Relaxed structures: P63/mmc Ti2AlC(0001) on P63/mmc Ru(0001)

7 cells of Ti2AlC(0001) on 9 of Ru(0001), with [1-540] along [11-20]; the film is strained by +0.3% and +0.3% in the plane and −0.1% along its normal. The learned potential PET-MAD placed the film on the substrate, for up to three pairs of terminations. DFT then relaxed up to 6 Å on each side of the interface, with the rest of the substrate held and the rest of the film rigid, and the same atoms of each slab alone.

The interface (14 Al, 14 C, 54 Ru and 28 Ti atoms), relaxed in r2SCAN+rVV10:
110
Lattice="8.0975 0 0 -4.0488 7.0126 0 0 0 38.4" pbc="T T F"
Ru 0.001 1.557 7.112
Ru 2.7 1.557 7.112
Ru 5.399 1.557 7.112
Ru -1.349 3.895 7.112
Ru 1.35 3.895 7.112
Ru 4.05 3.895 7.112
Ru -2.698 6.232 7.112
Ru 0.001 6.232 7.112
Ru 2.7 6.232 7.112
Ru 1.35 0.779 9.164
Ru 4.049 0.779 9.164
Ru 6.748 0.779 9.164
Ru 0 3.117 9.164
Ru 2.699 3.117 9.164
Ru 5.399 3.117 9.164
Ru -1.349 5.455 9.164
Ru 1.35 5.455 9.164
Ru 4.049 5.455 9.164
Ru -0.001 1.557 11.316
Ru 2.699 1.557 11.316
Ru 5.398 1.557 11.316
Ru -1.35 3.895 11.316
Ru 1.349 3.895 11.316
Ru 4.048 3.895 11.316
Ru -2.7 6.232 11.316
Ru -0.001 6.232 11.316
Ru 2.699 6.232 11.316
Ru 1.368 0.763 13.482
Ru 4.063 0.764 13.476
Ru 6.776 0.763 13.481
Ru 0.022 3.099 13.48
Ru 2.71 3.102 13.469
Ru 5.426 3.093 13.467
Ru -1.322 5.438 13.484
Ru 4.076 5.446 13.478
Ru 1.371 5.452 13.477
Ru 4.052 3.885 15.546
Ru 0.005 1.549 15.601
Ru 5.411 1.537 15.563
Ru 2.702 1.557 15.569
Ru -1.353 3.885 15.57
Ru 1.34 3.896 15.568
Ru -2.682 6.24 15.577
Ru 0.01 6.234 15.59
Ru 2.723 6.223 15.581
Ru 5.37 3.068 17.627
Ru 2.685 3.197 17.645
Ru 6.747 0.746 17.715
Ru 1.354 0.796 17.717
Ru 3.99 0.785 17.705
Ru -0.001 3.122 17.701
Ru -1.286 5.404 17.711
Ru 4.149 5.407 17.675
Ru 1.368 5.495 17.713
Ti 5.091 0.548 19.98
Ti -0.123 1.546 19.988
Ti 2.765 2.471 19.991
Ti 5.698 3.611 19.993
Ti 0.445 4.553 19.982
Ti 3.265 5.568 19.982
Ti -1.875 6.554 19.972
C 4.515 2.229 21.145
C 6.806 0.221 21.184
C 1.598 1.2 21.186
C -0.704 3.221 21.177
C 2.173 4.19 21.155
C 5.045 5.236 21.16
C -0.133 6.226 21.163
Ti 3.348 0.878 22.302
Ti 6.227 1.887 22.303
Ti 1.021 2.882 22.307
Ti 3.912 3.884 22.287
Ti -1.293 4.9 22.301
Ti 1.598 5.883 22.302
Ti -3.609 6.89 22.306
Al 5.075 0.552 24.574
Al -0.131 1.554 24.574
Al 2.761 2.556 24.574
Al 5.653 3.558 24.574
Al 0.448 4.56 24.574
Al 3.34 5.561 24.574
Al -1.866 6.563 24.574
Ti 3.34 0.884 26.82
Ti 6.232 1.886 26.82
Ti 1.026 2.888 26.82
Ti 3.918 3.889 26.82
Ti -1.287 4.891 26.82
Ti 1.605 5.893 26.82
Ti -3.601 6.895 26.82
C 6.81 0.216 27.964
C 1.605 1.217 27.964
C 4.497 2.219 27.964
C -0.709 3.221 27.964
C 2.183 4.223 27.964
C 5.075 5.225 27.964
C -0.131 6.226 27.964
Ti 5.075 0.55 29.125
Ti -0.131 1.552 29.125
Ti 2.761 2.553 29.125
Ti 5.653 3.555 29.125
Ti 0.448 4.557 29.125
Ti 3.34 5.559 29.125
Ti -1.866 6.561 29.125
Al 3.347 0.883 31.355
Al 6.239 1.885 31.355
Al 1.033 2.886 31.355
Al 3.925 3.888 31.355
Al -1.28 4.89 31.355
Al 1.611 5.892 31.355
Al -3.594 6.894 31.355

The strained slab of P63/mmc Ti2AlC(0001) alone (14 Al, 14 C and 28 Ti atoms), relaxed in r2SCAN+rVV10:
56
Lattice="8.0975 0 0 -4.0488 7.0126 0 0 0 25.6" pbc="T T F"
Ti 5.043 0.531 7.128
Ti -0.162 1.533 7.128
Ti 2.73 2.535 7.128
Ti 5.621 3.537 7.128
Ti 0.416 4.539 7.128
Ti 3.308 5.54 7.128
Ti -1.898 6.542 7.128
C 6.779 0.2 8.246
C 1.573 1.202 8.246
C 4.465 2.204 8.246
C -0.741 3.206 8.246
C 2.151 4.207 8.246
C 5.043 5.209 8.246
C -0.162 6.211 8.246
Ti 3.307 0.87 9.416
Ti 6.199 1.872 9.416
Ti 0.994 2.873 9.416
Ti 3.886 3.875 9.416
Ti -1.32 4.877 9.416
Ti 1.572 5.879 9.416
Ti -3.633 6.881 9.416
Al 5.046 0.547 11.684
Al -0.159 1.549 11.684
Al 2.733 2.551 11.684
Al 5.625 3.553 11.684
Al 0.419 4.554 11.684
Al 3.311 5.556 11.684
Al -1.895 6.558 11.684
Ti 3.311 0.879 13.931
Ti 6.203 1.881 13.931
Ti 0.998 2.882 13.931
Ti 3.89 3.884 13.931
Ti -1.316 4.886 13.931
Ti 1.576 5.888 13.931
Ti -3.63 6.89 13.931
C 6.781 0.21 15.075
C 1.576 1.212 15.075
C 4.468 2.214 15.075
C -0.738 3.216 15.075
C 2.154 4.218 15.075
C 5.046 5.219 15.075
C -0.159 6.221 15.075
Ti 5.046 0.544 16.235
Ti -0.159 1.546 16.235
Ti 2.733 2.548 16.235
Ti 5.625 3.55 16.235
Ti 0.419 4.552 16.235
Ti 3.311 5.553 16.235
Ti -1.895 6.555 16.235
Al 3.318 0.878 18.465
Al 6.21 1.879 18.465
Al 1.004 2.881 18.465
Al 3.896 3.883 18.465
Al -1.309 4.885 18.465
Al 1.583 5.887 18.465
Al -3.623 6.888 18.465

The interface (14 Al, 14 C, 54 Ru and 28 Ti atoms), relaxed in r2SCAN+rVV10:
110
Lattice="8.0975 0 0 -4.0488 7.0126 0 0 0 38.4" pbc="T T F"
Ru 0.001 1.557 7.208
Ru 2.7 1.557 7.208
Ru 5.399 1.557 7.208
Ru -1.349 3.895 7.208
Ru 1.35 3.895 7.208
Ru 4.05 3.895 7.208
Ru -2.698 6.232 7.208
Ru 0.001 6.232 7.208
Ru 2.7 6.232 7.208
Ru 1.35 0.779 9.26
Ru 4.049 0.779 9.26
Ru 6.748 0.779 9.26
Ru 0 3.117 9.26
Ru 2.699 3.117 9.26
Ru 5.399 3.117 9.26
Ru -1.349 5.455 9.26
Ru 1.35 5.455 9.26
Ru 4.049 5.455 9.26
Ru -0.001 1.557 11.412
Ru 2.699 1.557 11.412
Ru 5.398 1.557 11.412
Ru -1.35 3.895 11.412
Ru 1.349 3.895 11.412
Ru 4.048 3.895 11.412
Ru -2.7 6.232 11.412
Ru -0.001 6.232 11.412
Ru 2.699 6.232 11.412
Ru 1.373 0.765 13.571
Ru 4.073 0.758 13.576
Ru 6.778 0.77 13.579
Ru 0.04 3.102 13.568
Ru 2.731 3.091 13.57
Ru 5.431 3.096 13.569
Ru -1.316 5.435 13.569
Ru 1.388 5.433 13.577
Ru 4.077 5.439 13.571
Ru 2.704 1.534 15.684
Ru 5.402 1.545 15.673
Ru 0.012 1.571 15.688
Ru -1.322 3.885 15.665
Ru 1.392 3.88 15.687
Ru 4.066 3.882 15.66
Ru -2.683 6.23 15.661
Ru 0.024 6.214 15.67
Ru 2.717 6.238 15.67
Ru 5.417 3.128 17.731
Ru -1.349 5.435 17.735
Ru 4.088 5.435 17.728
Ru 4.038 0.745 17.795
Ru 1.322 0.76 17.762
Ru 6.758 0.807 17.794
Ru 2.756 3.074 17.766
Ru 0.028 3.154 17.762
Ru 1.407 5.431 17.797
Al -2.692 4.674 19.789
Al 2.544 1.302 19.884
Al 5.221 1.712 19.865
Al -0.132 1.813 19.882
Al 1.652 3.868 19.883
Al -0.025 5.987 19.863
Al 2.938 6.301 19.857
Ti 4.22 3.321 22.109
Ti -0.942 4.322 22.11
Ti -3.275 6.359 22.113
Ti 3.705 0.361 22.212
Ti 6.566 1.275 22.214
Ti 1.353 2.329 22.213
Ti 1.881 5.353 22.212
C 0.203 0.978 23.333
C 3.093 2.012 23.333
C 5.971 2.999 23.268
C 0.752 3.998 23.332
C 3.668 5.003 23.269
C -1.542 5.996 23.267
C 1.348 7.004 23.369
Ti 5.397 4.669 24.413
Ti 1.933 0.648 24.455
Ti 4.823 1.686 24.466
Ti -0.402 2.666 24.454
Ti 2.513 3.678 24.455
Ti 0.171 5.666 24.468
Ti 3.099 6.655 24.467
Al 3.668 0.328 26.731
Al 6.56 1.33 26.731
Al 1.354 2.331 26.731
Al 4.246 3.333 26.731
Al -0.959 4.335 26.731
Al 1.933 5.337 26.731
Al -3.273 6.339 26.731
Ti 1.933 0.661 28.988
Ti 4.825 1.663 28.988
Ti -0.38 2.665 28.988
Ti 2.512 3.666 28.988
Ti -2.694 4.668 28.988
Ti 0.198 5.67 28.988
Ti 3.09 6.672 28.988
C 0.198 0.995 30.134
C 3.09 1.996 30.134
C 5.982 2.998 30.134
C 0.777 4 30.134
C 3.669 5.002 30.134
C -1.537 6.003 30.134
C 1.355 7.005 30.134
Ti 3.667 0.325 31.28
Ti 6.559 1.327 31.28
Ti 1.354 2.329 31.28
Ti 4.246 3.331 31.28
Ti -0.96 4.332 31.28
Ti 1.932 5.334 31.28
Ti -3.273 6.336 31.28

The strained slab of P63/mmc Ti2AlC(0001) alone (14 Al, 14 C and 28 Ti atoms), relaxed in r2SCAN+rVV10:
56
Lattice="8.0975 0 0 -4.0488 7.0126 0 0 0 25.6" pbc="T T F"
Al 1.931 0.669 7.13
Al 4.823 1.671 7.13
Al -0.382 2.673 7.13
Al 2.51 3.674 7.13
Al -2.696 4.676 7.13
Al 0.196 5.678 7.13
Al 3.088 6.68 7.13
Ti 3.663 0.344 9.347
Ti 6.555 1.346 9.347
Ti 1.349 2.348 9.347
Ti 4.241 3.35 9.347
Ti -0.964 4.351 9.347
Ti 1.928 5.353 9.347
Ti -3.278 6.355 9.347
C 5.401 0.008 10.507
C 0.196 1.01 10.507
C 3.088 2.012 10.507
C 5.98 3.014 10.507
C 0.774 4.015 10.508
C 3.666 5.017 10.508
C -1.539 6.019 10.507
Ti 1.933 0.676 11.643
Ti 4.825 1.677 11.643
Ti -0.381 2.679 11.643
Ti 2.511 3.681 11.643
Ti -2.694 4.683 11.643
Ti 0.198 5.685 11.643
Ti 3.09 6.686 11.643
Al 3.667 0.344 13.916
Al 6.559 1.346 13.916
Al 1.353 2.347 13.916
Al 4.245 3.349 13.916
Al -0.96 4.351 13.916
Al 1.932 5.353 13.916
Al -3.274 6.355 13.916
Ti 1.933 0.677 16.173
Ti 4.824 1.679 16.173
Ti -0.381 2.681 16.173
Ti 2.511 3.682 16.173
Ti -2.695 4.684 16.173
Ti 0.197 5.686 16.173
Ti 3.089 6.688 16.173
C 5.403 0.009 17.319
C 0.198 1.01 17.319
C 3.089 2.012 17.319
C 5.981 3.014 17.319
C 0.776 4.016 17.319
C 3.668 5.018 17.319
C -1.538 6.019 17.319
Ti 3.667 0.341 18.465
Ti 6.559 1.343 18.465
Ti 1.353 2.345 18.465
Ti 4.245 3.347 18.465
Ti -0.96 4.348 18.465
Ti 1.931 5.35 18.465
Ti -3.274 6.352 18.465
